Relaxed surfaces of Sb2BiO6 (C2/c)

Miller indices refer to the conventional cell with roughly a = 36.1 Å, b = 4.9 Å, c = 5.5 Å, beta = 105.1°. A slab's termination, or an adsorbate's site, needn't be the most stable one. Unless it was free, the lattice is the bulk crystal's, which may come from another functional.

A (100) slab (4 Bi, 24 O and 8 Sb atoms), relaxed in r2SCAN:
36
Lattice="4.8989 0 0 0 5.4713 0 0 0 31.9868" pbc="T T F"
Sb 1.118 1.338 7.909
O 1.934 3.113 8.349
O 2.784 0.501 8.479
O 4.803 2.163 9.439
O 0.289 5.115 9.463
Sb 1.291 3.517 10.133
Sb 3.651 0.691 10.197
O 2.294 1.952 10.935
O 2.709 4.616 10.95
O 0.434 3.747 11.892
O 4.463 1 11.968
Bi 3.731 2.869 13.039
Bi 1.169 0.14 13.121
O 0.476 2.037 14.188
O 4.434 4.762 14.197
O 2.681 1.144 15.274
O 2.212 3.887 15.286
Sb 1.225 2.306 15.993
Sb 3.674 5.042 15.993
O 0.237 0.725 16.701
O 4.667 3.468 16.712
O 1.973 2.575 17.799
O 2.914 5.322 17.789
Bi 3.618 1.743 18.948
Bi 1.28 4.472 18.866
O 2.886 3.612 20.019
O 2.015 0.865 20.095
O 4.639 5.467 21.037
O 0.155 2.66 21.051
Sb 3.697 3.922 21.789
Sb 1.158 1.095 21.854
O 2.545 2.45 22.548
O 2.16 4.968 22.524
O 4.564 4.111 23.508
O 0.515 1.5 23.638
Sb 1.331 3.274 24.078

A (100) slab with OH added as an adsorbate (8 Bi, 1 H, 49 O and 16 Sb atoms, net moment 1 μB), relaxed in r2SCAN with the first 38 atoms held:
74
Lattice="4.8989 5.4713 0 -4.8989 5.4713 0 0 0 31.9868" pbc="T T F"
Sb 1.118 1.338 6.659
Sb 1.118 6.81 6.659
O 1.934 3.113 7.099
O 1.934 8.584 7.099
O -2.115 5.972 7.229
O 2.784 5.972 7.229
O -0.096 2.163 8.189
O 0.289 5.115 8.213
O -0.096 7.634 8.189
O 0.289 10.587 8.213
Sb 1.291 3.517 8.883
Sb -1.248 6.162 8.947
Sb 3.651 6.162 8.947
Sb 1.291 8.988 8.883
O -2.19 4.616 9.7
O 2.709 4.616 9.7
O -2.605 7.424 9.685
O 2.294 7.424 9.685
O 0.434 3.747 10.642
O 0.434 9.218 10.642
O -0.436 1 10.718
O -0.436 6.471 10.718
Bi -1.168 2.869 11.789
Bi -1.168 8.341 11.789
Bi -3.73 5.612 11.871
Bi 1.169 5.612 11.871
O 0.476 2.037 12.938
O -0.465 4.762 12.947
O 0.476 7.508 12.938
O -0.465 10.233 12.947
O -2.687 3.887 14.036
O 2.212 3.887 14.036
O -2.218 6.616 14.024
O 2.681 6.616 14.024
Sb 1.225 2.306 14.743
Sb -1.225 5.042 14.743
Sb 3.674 5.042 14.743
Sb 1.225 7.777 14.743
O 0.225 0.737 15.459
O -0.225 3.471 15.469
O 0.234 6.2 15.455
O -0.231 8.941 15.462
O 1.99 2.572 16.546
O -2.002 5.328 16.535
O 2.911 5.324 16.533
O 1.985 8.056 16.54
Bi 1.306 4.453 17.627
Bi -1.284 1.737 17.658
Bi -3.633 4.48 17.663
Bi -1.278 7.196 17.699
O -1.976 3.639 18.754
O 2.934 3.617 18.762
O -2.894 6.314 18.833
O 1.988 6.368 18.788
O 0.209 2.715 19.802
O -0.282 5.535 19.82
O 4.673 5.452 19.868
O 0.243 8.196 19.9
Sb -1.15 3.949 20.502
Sb -3.707 6.644 20.616
Sb 1.214 6.567 20.588
Sb -1.268 9.351 20.611
O 2.18 5.02 21.23
O 2.645 7.923 21.245
O -2.771 4.921 21.297
O -2.248 7.76 21.254
O -0.391 4.18 22.278
O 0.343 1.323 22.371
O 0.659 7.017 22.428
O -0.389 9.571 22.366
Sb 1.382 8.837 22.623
Sb 0.279 2.872 23.511
H 3.084 6.938 23.684
O -1.662 2.365 24.029

A (100) slab with OH added as an adsorbate (8 Bi, 1 H, 49 O and 16 Sb atoms), relaxed in r2SCAN with the first 38 atoms held:
74
Lattice="4.8989 5.4713 0 -4.8989 5.4713 0 0 0 31.9868" pbc="T T F"
Sb 1.118 1.338 6.659
Sb 1.118 6.81 6.659
O 1.934 3.113 7.099
O 1.934 8.584 7.099
O -2.115 5.972 7.229
O 2.784 5.972 7.229
O -0.096 2.163 8.189
O 0.289 5.115 8.213
O -0.096 7.634 8.189
O 0.289 10.587 8.213
Sb 1.291 3.517 8.883
Sb -1.248 6.162 8.947
Sb 3.651 6.162 8.947
Sb 1.291 8.988 8.883
O -2.19 4.616 9.7
O 2.709 4.616 9.7
O -2.605 7.424 9.685
O 2.294 7.424 9.685
O 0.434 3.747 10.642
O 0.434 9.218 10.642
O -0.436 1 10.718
O -0.436 6.471 10.718
Bi -1.168 2.869 11.789
Bi -1.168 8.341 11.789
Bi -3.73 5.612 11.871
Bi 1.169 5.612 11.871
O 0.476 2.037 12.938
O -0.465 4.762 12.947
O 0.476 7.508 12.938
O -0.465 10.233 12.947
O -2.687 3.887 14.036
O 2.212 3.887 14.036
O -2.218 6.616 14.024
O 2.681 6.616 14.024
Sb 1.225 2.306 14.743
Sb -1.225 5.042 14.743
Sb 3.674 5.042 14.743
Sb 1.225 7.777 14.743
O 0.233 0.729 15.454
O -0.229 3.47 15.464
O 0.235 6.199 15.453
O -0.229 8.942 15.465
O 1.979 2.58 16.545
O -1.991 5.322 16.536
O 2.911 5.325 16.539
O 1.981 8.047 16.546
Bi -3.621 4.467 17.621
Bi 1.282 4.469 17.619
Bi -1.282 1.739 17.696
Bi -1.284 7.211 17.698
O -2.002 3.617 18.768
O 2.894 3.617 18.765
O -2.904 6.339 18.824
O 2 6.345 18.83
O 0.174 2.694 19.839
O -0.28 5.491 19.808
O 4.623 5.489 19.811
O 0.178 8.159 19.795
Sb -1.212 3.937 20.546
Sb -1.208 9.388 20.55
Sb -3.729 6.578 20.6
Sb 1.159 6.588 20.597
O 2.144 4.974 21.24
O -2.763 4.965 21.266
O -2.295 7.857 21.268
O 2.552 7.926 21.3
O -0.422 4.131 22.321
O -0.347 9.582 22.272
O 0.511 1.492 22.4
O 0.525 6.973 22.388
Sb 1.227 3.258 22.844
Sb 1.325 8.748 22.841
O 0.866 3.018 24.787
H 1.218 3.756 25.301

A (100) slab with OH added as an adsorbate (8 Bi, 1 H, 49 O and 16 Sb atoms, net moment 1 μB), relaxed in r2SCAN with the first 38 atoms held:
74
Lattice="4.8989 5.4713 0 -4.8989 5.4713 0 0 0 31.9868" pbc="T T F"
Sb 1.118 1.338 6.659
Sb 1.118 6.81 6.659
O 1.934 3.113 7.099
O 1.934 8.584 7.099
O -2.115 5.972 7.229
O 2.784 5.972 7.229
O -0.096 2.163 8.189
O 0.289 5.115 8.213
O -0.096 7.634 8.189
O 0.289 10.587 8.213
Sb 1.291 3.517 8.883
Sb -1.248 6.162 8.947
Sb 3.651 6.162 8.947
Sb 1.291 8.988 8.883
O -2.19 4.616 9.7
O 2.709 4.616 9.7
O -2.605 7.424 9.685
O 2.294 7.424 9.685
O 0.434 3.747 10.642
O 0.434 9.218 10.642
O -0.436 1 10.718
O -0.436 6.471 10.718
Bi -1.168 2.869 11.789
Bi -1.168 8.341 11.789
Bi -3.73 5.612 11.871
Bi 1.169 5.612 11.871
O 0.476 2.037 12.938
O -0.465 4.762 12.947
O 0.476 7.508 12.938
O -0.465 10.233 12.947
O -2.687 3.887 14.036
O 2.212 3.887 14.036
O -2.218 6.616 14.024
O 2.681 6.616 14.024
Sb 1.225 2.306 14.743
Sb -1.225 5.042 14.743
Sb 3.674 5.042 14.743
Sb 1.225 7.777 14.743
O 0.234 0.728 15.454
O -0.23 3.47 15.463
O 0.236 6.198 15.452
O -0.229 8.941 15.464
O 1.978 2.578 16.545
O -1.989 5.319 16.538
O 2.912 5.321 16.54
O 1.979 8.047 16.545
Bi -3.624 4.468 17.616
Bi 1.279 4.468 17.617
Bi -1.287 1.738 17.7
Bi -1.285 7.212 17.702
O -2.015 3.61 18.772
O 2.881 3.608 18.772
O -2.903 6.335 18.828
O 1.996 6.343 18.832
O 0.155 2.671 19.838
O -0.279 5.472 19.804
O 4.628 5.468 19.806
O 0.154 8.137 19.805
Sb -1.219 3.926 20.548
Sb -3.736 6.563 20.599
Sb 1.153 6.573 20.6
Sb -1.219 9.383 20.557
O 2.144 4.973 21.245
O -2.757 4.965 21.271
O -2.325 7.863 21.287
O 2.536 7.922 21.303
O -0.414 4.115 22.316
O -0.349 9.569 22.275
O 0.491 1.466 22.397
O 0.514 6.953 22.393
Sb 1.313 8.726 22.849
Sb 1.212 3.221 22.856
O 0.802 2.96 24.791
H 1.205 3.655 25.326

A (100) slab (8 Bi, 48 O and 16 Sb atoms), relaxed in HSE06+D4 with the first 38 atoms held:
72
Lattice="4.8989 5.4713 0 -4.8989 5.4713 0 0 0 31.9868" pbc="T T F"
Sb 1.118 1.338 6.659
Sb 1.118 6.81 6.659
O 1.934 3.113 7.099
O 1.934 8.584 7.099
O -2.115 5.972 7.229
O 2.784 5.972 7.229
O -0.096 2.163 8.189
O 0.289 5.115 8.213
O -0.096 7.634 8.189
O 0.289 10.587 8.213
Sb 1.291 3.517 8.883
Sb -1.248 6.162 8.947
Sb 3.651 6.162 8.947
Sb 1.291 8.988 8.883
O -2.19 4.616 9.7
O 2.709 4.616 9.7
O -2.605 7.424 9.685
O 2.294 7.424 9.685
O 0.434 3.747 10.642
O 0.434 9.218 10.642
O -0.436 1 10.718
O -0.436 6.471 10.718
Bi -1.168 2.869 11.789
Bi -1.168 8.341 11.789
Bi -3.73 5.612 11.871
Bi 1.169 5.612 11.871
O 0.476 2.037 12.938
O -0.465 4.762 12.947
O 0.476 7.508 12.938
O -0.465 10.233 12.947
O -2.687 3.887 14.036
O 2.212 3.887 14.036
O -2.218 6.616 14.024
O 2.681 6.616 14.024
Sb 1.225 2.306 14.743
Sb -1.225 5.042 14.743
Sb 3.674 5.042 14.743
Sb 1.225 7.777 14.743
O 0.229 0.735 15.44
O 0.229 6.206 15.44
O -0.223 3.479 15.452
O -0.223 8.95 15.452
O 1.972 2.584 16.527
O -1.987 5.33 16.516
O 2.912 5.33 16.516
O 1.972 8.056 16.527
Bi -3.615 4.483 17.566
Bi 1.284 4.483 17.566
Bi -1.287 1.756 17.657
Bi -1.287 7.227 17.657
O -2.016 3.624 18.704
O 2.883 3.624 18.704
O -2.883 6.349 18.783
O 2.016 6.349 18.783
O 0.136 2.661 19.73
O -0.253 5.473 19.712
O 4.645 5.473 19.712
O 0.136 8.132 19.73
Sb -1.204 3.939 20.455
Sb -3.745 6.577 20.521
Sb 1.154 6.577 20.521
Sb -1.204 9.41 20.455
O -2.733 4.989 21.181
O 2.166 4.989 21.181
O -2.374 7.949 21.196
O 2.525 7.949 21.196
O -0.33 4.114 22.157
O -0.33 9.585 22.157
O 0.523 1.513 22.295
O 0.523 6.984 22.295
Sb 1.333 3.284 22.718
Sb 1.333 8.756 22.718

A (100) slab with OH added as an adsorbate (8 Bi, 1 H, 49 O and 16 Sb atoms, net moment 1 μB), relaxed in HSE06+D4 with the first 38 atoms held:
74
Lattice="4.8989 5.4713 0 -4.8989 5.4713 0 0 0 31.9868" pbc="T T F"
Sb 1.118 1.338 6.659
Sb 1.118 6.81 6.659
O 1.934 3.113 7.099
O 1.934 8.584 7.099
O -2.115 5.972 7.229
O 2.784 5.972 7.229
O -0.096 2.163 8.189
O 0.289 5.115 8.213
O -0.096 7.634 8.189
O 0.289 10.587 8.213
Sb 1.291 3.517 8.883
Sb -1.248 6.162 8.947
Sb 3.651 6.162 8.947
Sb 1.291 8.988 8.883
O -2.19 4.616 9.7
O 2.709 4.616 9.7
O -2.605 7.424 9.685
O 2.294 7.424 9.685
O 0.434 3.747 10.642
O 0.434 9.218 10.642
O -0.436 1 10.718
O -0.436 6.471 10.718
Bi -1.168 2.869 11.789
Bi -1.168 8.341 11.789
Bi -3.73 5.612 11.871
Bi 1.169 5.612 11.871
O 0.476 2.037 12.938
O -0.465 4.762 12.947
O 0.476 7.508 12.938
O -0.465 10.233 12.947
O -2.687 3.887 14.036
O 2.212 3.887 14.036
O -2.218 6.616 14.024
O 2.681 6.616 14.024
Sb 1.225 2.306 14.743
Sb -1.225 5.042 14.743
Sb 3.674 5.042 14.743
Sb 1.225 7.777 14.743
O 0.228 0.735 15.442
O 0.229 6.207 15.44
O -0.222 3.479 15.452
O -0.222 8.95 15.453
O 1.978 2.59 16.522
O -1.991 5.331 16.514
O 2.91 5.332 16.516
O 1.979 8.058 16.522
Bi -3.618 4.481 17.568
Bi 1.284 4.481 17.571
Bi -1.292 1.753 17.656
Bi -1.288 7.229 17.658
O -2.016 3.625 18.707
O 2.881 3.622 18.709
O -2.898 6.353 18.765
O 1.998 6.359 18.766
O -0.264 5.476 19.727
O 4.64 5.472 19.722
O 0.137 8.14 19.731
O 0.142 2.677 19.762
Sb -1.217 3.946 20.463
Sb -3.74 6.575 20.512
Sb 1.153 6.586 20.516
Sb -1.217 9.404 20.472
O -2.743 4.994 21.178
O 2.16 5.001 21.152
O -2.346 7.899 21.193
O 2.522 7.954 21.201
O -0.399 4.124 22.211
O -0.336 9.577 22.17
O 0.494 1.485 22.293
O 0.525 6.972 22.297
Sb 1.226 3.233 22.734
Sb 1.322 8.74 22.74
O 0.899 2.967 24.677
H 1.334 3.655 25.191
